Relaxed structures: AlGeTe3

Sheets with different numbers of (0001) layers were taken from layered AlGeTe3, stacked as in the bulk. Indices refer to the conventional cell of the ordered crystal (P-31m). Each sheet stands free in vacuum, and its atoms and in-plane lattice relaxed.

AlGeTe3 (P-31m), relaxed in HSE06+D3 (VASP):
{"group": "P-31m", "cell": {"a": 6.9, "c": 7.295}, "sites": [["Al", "2c", "1/3", "2/3", 0], ["Ge", "2e", 0, 0, 0.1634], ["Te", "6k", 0, 0.3635, 0.2415]]}

AlGeTe3 (P-31m), relaxed in rVV10 (our DFT code):
{"group": "P-31m", "cell": {"a": 7.056, "c": 7.149}, "sites": [["Al", "2c", "1/3", "2/3", 0], ["Ge", "2e", 0, 0, 0.1709], ["Te", "6k", 0, 0.3645, 0.2524]]}

A sheet of AlGeTe3 (P-31m), 1 layer, relaxed in HSE06+D3 (VASP):
10
Lattice="6.9038 0 0 -3.4519 5.9789 0 0 0 16.6082" pbc="T T F"
Te 2.512 0 6.542
Te -1.256 2.176 6.542
Te 2.196 3.803 6.542
Ge 0 0 7.11
Al 3.452 1.993 8.304
Al 0 3.986 8.304
Ge 0 0 9.498
Te 4.392 0 10.067
Te 1.256 2.176 10.067
Te -2.196 3.803 10.067

A sheet of AlGeTe3 (P-31m), 1 layer, relaxed in rVV10 (our DFT code):
10
Lattice="7.0408 0 0 -3.5204 6.0975 0 0 0 16.6082" pbc="T T F"
Te 2.577 0 6.505
Te -1.288 2.232 6.505
Te 2.232 3.866 6.505
Ge 0 0 7.079
Al 3.52 2.033 8.304
Al 0 4.065 8.304
Ge 0 0 9.529
Te 4.464 0 10.103
Te 1.288 2.232 10.103
Te -2.232 3.866 10.103

A sheet of AlGeTe3 (P-31m), 1 layer, relaxed in r2SCAN+D3(BJ) (our DFT code):
10
Lattice="6.9293 0 0 -3.4647 6.001 0 0 0 16.6082" pbc="T T F"
Te 2.516 0 6.537
Te -1.258 2.179 6.537
Te 2.207 3.822 6.537
Ge 0 0 7.111
Al 3.465 2 8.304
Al 0 4.001 8.304
Ge 0 0 9.497
Te 4.413 0 10.071
Te 1.258 2.179 10.071
Te -2.207 3.822 10.071

A sheet of AlGeTe3 (P-31m), 2 layers, relaxed in HSE06+D3 (VASP):
20
Lattice="6.9017 0 0 -3.4508 5.977 0 0 0 23.7565" pbc="T T F"
Te 2.514 0 6.454
Te -1.257 2.177 6.454
Te 2.194 3.8 6.454
Ge 0 0 7.017
Al 3.451 1.992 8.217
Al 0 3.985 8.217
Ge 0 0 9.404
Te 4.394 0 9.979
Te 1.254 2.172 9.979
Te -2.197 3.805 9.979
Te 2.508 0 13.777
Te -1.254 2.172 13.777
Te 2.197 3.805 13.777
Ge 0 0 14.352
Al 3.451 1.992 15.539
Al 0 3.985 15.539
Ge 0 0 16.739
Te 4.388 0 17.303
Te 1.257 2.177 17.303
Te -2.194 3.8 17.303

A sheet of AlGeTe3 (P-31m), 2 layers, relaxed in rVV10 (our DFT code):
20
Lattice="7.0482 0 0 -3.5241 6.1039 0 0 0 23.7565" pbc="T T F"
Te 2.585 0 6.504
Te -1.292 2.239 6.504
Te 2.232 3.865 6.504
Ge 0 0 7.058
Al 3.524 2.035 8.308
Al 0 4.069 8.308
Ge 0 0 9.505
Te 4.484 0 10.108
Te 1.282 2.221 10.108
Te -2.242 3.883 10.108
Te 2.564 0 13.649
Te -1.282 2.221 13.649
Te 2.242 3.883 13.649
Ge 0 0 14.252
Al 3.524 2.035 15.449
Al 0 4.069 15.449
Ge 0 0 16.699
Te 4.463 0 17.252
Te 1.292 2.239 17.252
Te -2.232 3.865 17.252

A sheet of AlGeTe3 (P-31m), 2 layers, relaxed in r2SCAN+D3(BJ) (our DFT code):
20
Lattice="6.9282 0 0 -3.4641 6 0 0 0 23.7565" pbc="T T F"
Te 2.518 0 6.521
Te -1.259 2.181 6.521
Te 2.205 3.819 6.521
Ge 0 0 7.089
Al 3.464 2 8.288
Al 0 4 8.288
Ge 0 0 9.473
Te 4.419 0 10.055
Te 1.254 2.173 10.055
Te -2.21 3.827 10.055
Te 2.509 0 13.701
Te -1.254 2.173 13.701
Te 2.21 3.827 13.701
Ge 0 0 14.284
Al 3.464 2 15.468
Al 0 4 15.468
Ge 0 0 16.667
Te 4.41 0 17.236
Te 1.259 2.181 17.236
Te -2.205 3.819 17.236
